Relaxed structures: P63/mmc Os(0001) on R-3m Bi(0001)

3 cells of Os(0001) on 1 of Bi(0001), with [01-10] along [1-210]; the film is strained by −4.3% and −4.3% in the plane and +1.9% along its normal. The learned potential PET-MAD placed the film on the substrate, for up to three pairs of terminations. DFT then relaxed up to 6 Å on each side of the interface, with the rest of the substrate held and the rest of the film rigid, and the same atoms of each slab alone.

The interface (Bi6Os18), relaxed in r2SCAN+rVV10:
24
Lattice="4.5237 0 0 -2.2618 3.9176 0 0 0 38.4" pbc="T T F"
Bi -0.006 2.616 7.582
Bi 4.516 0.007 9.183
Bi 2.259 1.305 11.729
Bi -0.058 2.65 13.412
Bi 0.015 0.024 15.642
Bi 2.228 1.375 17.396
Os 1.366 0.142 19.918
Os 3.644 1.456 19.909
Os 1.368 2.764 19.902
Os 2.126 1.46 22.031
Os -0.132 2.766 22.05
Os 4.389 0.153 22.056
Os 1.373 0.154 24.239
Os 3.634 1.461 24.238
Os 1.372 2.765 24.238
Os 4.388 0.152 26.485
Os 2.126 1.458 26.485
Os -0.136 2.764 26.485
Os 1.372 0.153 28.706
Os 3.634 1.459 28.706
Os 1.372 2.765 28.706
Os 4.39 0.154 30.844
Os 2.128 1.46 30.844
Os -0.134 2.766 30.844

The strained slab of P63/mmc Os(0001) alone (Os18), relaxed in r2SCAN+rVV10:
18
Lattice="4.5237 0 0 -2.2618 3.9176 0 0 0 24" pbc="T T F"
Os 1.365 0.202 6.519
Os 3.627 1.508 6.519
Os 1.365 2.814 6.519
Os 4.379 0.198 8.652
Os 2.117 1.504 8.652
Os -0.145 2.81 8.652
Os 1.363 0.198 10.85
Os 3.624 1.503 10.85
Os 1.363 2.809 10.85
Os 4.379 0.199 13.095
Os 2.117 1.505 13.095
Os -0.145 2.811 13.095
Os 1.364 0.2 15.316
Os 3.626 1.506 15.316
Os 1.364 2.812 15.316
Os 4.382 0.201 17.454
Os 2.12 1.507 17.454
Os -0.142 2.813 17.454
